Relaxed point defects in In5Ga2AlAs8 (P-4)

Each is one defect in a periodic cell, named by the atoms that it adds and removes. Nearby atoms may have rearranged, and its site needn't be the most stable one. Unless it was free, the lattice is the bulk crystal's, which may come from another functional.

As in place of one Al atom (Al7As65Ga16In40, charge +2), relaxed in r2SCAN:
128
Lattice="0 11.8946 -11.8536 11.8946 0 -11.8536 -11.8946 0 -11.8536" pbc="T T T"
As 1.493 10.529 -31.105
As -0.001 11.893 -29.634
As 1.353 7.427 -28.186
As -1.358 10.394 -28.163
As 4.634 10.384 -28.188
Ga 0.08 8.901 -26.699
In 3.019 11.825 -26.7
As 1.415 4.383 -25.282
As -1.425 7.538 -25.3
As 4.533 7.511 -25.276
As -4.523 10.322 -25.281
As 7.373 10.328 -25.283
As 1.433 10.325 -25.246
In 0.009 5.958 -23.714
In -2.967 8.928 -23.7
In 2.996 8.904 -23.687
In 0.001 11.893 -23.679
In 5.956 11.882 -23.703
As 1.574 1.419 -22.162
As 10.321 10.474 -22.162
As -1.585 4.539 -22.139
As 4.373 4.536 -22.133
As -4.367 7.359 -22.141
As 1.575 7.361 -22.129
As 7.525 7.356 -22.132
As -7.54 10.474 -22.119
As -1.577 10.479 -22.127
As 4.376 10.486 -22.129
Ga 2.998 0.075 -20.699
In -5.961 2.967 -20.696
In 0.064 3.02 -20.735
In 5.961 2.987 -20.706
Ga -8.925 5.936 -20.673
Ga 8.909 5.933 -20.681
Ga -2.968 5.957 -20.674
Ga 2.989 5.96 -20.681
In -5.935 8.926 -20.695
In 0.004 8.923 -20.691
In 5.935 8.903 -20.706
In 11.831 8.874 -20.733
Ga 8.898 11.819 -20.699
Ga 2.97 11.888 -20.672
As -1.493 1.364 -19.254
As 4.485 1.345 -19.226
As -4.465 4.606 -19.244
As 1.49 4.631 -19.225
As 7.433 4.604 -19.221
As -7.43 7.286 -19.243
As -1.486 7.291 -19.228
As 4.463 7.287 -19.22
As 10.406 7.261 -19.224
As 7.411 10.546 -19.227
As -4.454 10.553 -19.233
As 1.484 10.555 -19.227
In 3.003 3 -17.841
Al -5.946 5.945 -17.76
Al 5.948 5.945 -17.767
Al -0.002 5.966 -17.767
In -2.97 8.923 -17.787
In 2.97 8.924 -17.794
In 8.892 8.892 -17.84
Al -5.923 11.893 -17.771
Al 0.001 11.893 -17.767
Al 5.925 11.892 -17.771
In -3.006 3.002 -17.74
In -8.888 8.889 -17.739
As -4.632 1.507 -16.334
As 1.361 1.495 -16.311
As 7.293 1.503 -16.33
As -7.291 4.441 -16.333
As 4.6 4.441 -16.32
As 10.554 4.439 -16.328
As -1.352 4.463 -16.333
As -4.602 7.45 -16.334
As 1.341 7.453 -16.329
As 7.295 7.45 -16.32
As -1.34 10.391 -16.331
As 4.602 10.389 -16.329
Ga -5.959 2.984 -14.856
Ga 5.953 2.968 -14.87
In -8.904 5.933 -14.867
In 8.927 5.937 -14.884
In -2.988 5.959 -14.868
In 2.968 5.956 -14.885
Ga -5.933 8.907 -14.857
Ga -0.003 8.922 -14.87
Ga 5.942 8.924 -14.869
In -2.969 11.891 -14.889
In -3.016 0.065 -14.847
Ga -0.078 2.989 -14.847
As -7.372 1.565 -13.428
As -1.43 1.565 -13.394
As 4.523 1.571 -13.428
As 10.471 1.57 -13.433
As -4.529 4.38 -13.423
As 1.424 4.354 -13.447
As 7.366 4.378 -13.425
As -1.414 7.51 -13.428
As 4.527 7.516 -13.424
As 1.422 10.325 -13.433
In -8.908 2.993 -11.868
In 8.924 2.969 -11.862
In -5.945 5.946 -11.85
In -0.007 5.935 -11.86
In 5.946 5.947 -11.855
In -2.987 8.901 -11.868
In 2.967 8.926 -11.861
In -5.956 0.01 -11.848
In -2.994 2.987 -11.834
In 2.965 2.965 -11.848
As -4.373 1.406 -10.275
As 1.579 1.412 -10.273
As 7.54 1.418 -10.266
As -1.573 4.53 -10.276
As 4.367 4.533 -10.288
As 1.585 7.355 -10.283
Ga -2.967 0.004 -8.819
In -0.003 2.968 -8.837
As -1.482 1.337 -7.372
As 4.456 1.339 -7.378
As 1.487 4.601 -7.375
In -2.969 2.969 -5.94
In 2.971 2.968 -5.933
Al 0.004 5.925 -5.913
As 1.34 1.502 -4.477
In 2.971 0.003 -3.035
Ga 0.004 2.971 -3.016
In -0.001 0 -0.029

Ga in place of one As atom (Al8As63Ga17In40, charge -2), relaxed in r2SCAN:
128
Lattice="0 11.8946 -11.8536 11.8946 0 -11.8536 -11.8946 0 -11.8536" pbc="T T T"
In -0.013 8.963 -32.547
Ga -2.961 11.889 -32.516
As 1.495 10.547 -31.056
Al -0.009 5.954 -29.618
In 2.957 8.919 -29.641
Al -5.952 11.893 -29.616
Al -0.016 11.888 -29.634
As 1.336 7.447 -28.181
As -1.35 10.394 -28.173
As 4.606 10.396 -28.19
Ga -0.008 8.917 -26.718
As 1.448 4.38 -25.287
As -1.415 7.511 -25.265
As 4.526 7.519 -25.286
As -4.54 10.342 -25.27
As 1.419 10.333 -25.283
As 7.367 10.33 -25.284
In -2.934 2.976 -23.707
In -0.001 5.908 -23.705
In -5.947 5.958 -23.714
In 5.946 5.958 -23.698
In -2.983 8.924 -23.713
In 2.968 8.919 -23.708
In 8.914 8.925 -23.697
In -8.934 8.972 -23.711
In 0.068 0.058 -23.636
In 2.919 2.914 -23.645
As 4.371 4.564 -22.158
As 10.29 10.482 -22.151
Ga 1.618 1.377 -22.143
As -1.572 4.531 -22.103
As -4.371 7.362 -22.136
As 1.576 7.355 -22.137
As 7.526 7.359 -22.131
As -7.532 10.493 -22.109
As -1.582 10.486 -22.136
As 4.372 10.482 -22.137
In 0.091 2.899 -20.79
Ga 2.925 0.061 -20.685
In -5.939 2.978 -20.701
In 5.907 2.986 -20.698
Ga -2.971 5.947 -20.697
Ga 2.979 5.941 -20.667
Ga -8.926 5.963 -20.68
Ga 8.919 5.951 -20.67
In -5.955 8.929 -20.735
In -0.002 8.915 -20.702
In 5.949 8.918 -20.689
As 4.479 1.327 -19.207
As -1.483 1.35 -19.234
As -4.458 4.614 -19.231
As 1.467 4.619 -19.238
As 7.425 4.609 -19.231
As -7.431 7.298 -19.232
As -1.488 7.285 -19.231
As 4.462 7.296 -19.22
As 10.411 7.294 -19.231
As -4.473 10.557 -19.233
As 1.481 10.557 -19.231
As 7.422 10.556 -19.223
Al 5.956 0.019 -17.761
In -2.961 2.959 -17.811
In 2.97 2.986 -17.824
In 8.914 2.984 -17.788
Al 0.016 5.946 -17.781
Al -5.951 5.95 -17.78
Al 5.948 5.952 -17.763
In -2.975 8.929 -17.804
In 2.974 8.928 -17.783
In 8.917 8.924 -17.788
As -4.6 1.508 -16.347
As 1.335 1.509 -16.344
As 7.293 1.509 -16.323
As 4.601 4.448 -16.33
As 10.551 4.446 -16.329
As -7.284 4.452 -16.335
As -1.343 4.45 -16.343
As 1.338 7.447 -16.341
As -4.609 7.455 -16.338
As 7.289 7.452 -16.322
As -1.346 10.39 -16.334
As 4.594 10.405 -16.318
In -2.988 0.002 -14.885
In 2.967 0.01 -14.898
Ga -5.937 2.966 -14.881
Ga -0.002 2.978 -14.875
Ga 5.948 2.983 -14.866
In -8.934 5.945 -14.883
In -2.972 5.949 -14.889
In 8.922 5.949 -14.874
In 2.976 5.958 -14.887
Ga -5.952 8.929 -14.869
Ga 0.01 8.915 -14.878
Ga 5.943 8.927 -14.863
As 10.48 1.543 -13.432
As -7.364 1.617 -13.441
As -1.428 1.575 -13.428
As 4.523 1.57 -13.427
As -4.529 4.391 -13.433
As 1.415 4.39 -13.427
As 7.371 4.376 -13.415
As -1.429 7.521 -13.432
As 4.514 7.528 -13.418
As 1.375 10.328 -13.442
In -5.995 0.015 -11.857
In -0.007 0.004 -11.858
In 5.955 0.008 -11.851
In -2.989 2.978 -11.853
In 2.971 2.983 -11.858
In 0 5.966 -11.851
As -4.389 1.422 -10.282
As 1.573 1.418 -10.284
As 7.534 1.415 -10.28
As -1.579 4.539 -10.285
As 4.368 4.541 -10.283
As 1.572 7.383 -10.28
Ga -2.987 0.008 -8.826
Ga 2.974 0.002 -8.823
In -0.004 2.98 -8.84
As -1.49 1.344 -7.375
As 4.462 1.345 -7.376
As 1.481 4.615 -7.375
Al -0.001 0.005 -5.91
In 2.97 2.978 -5.932
As 1.341 1.506 -4.473
In -2.968 0.019 -3.027
In 2.968 0.009 -2.987
Ga -0.003 2.979 -2.994
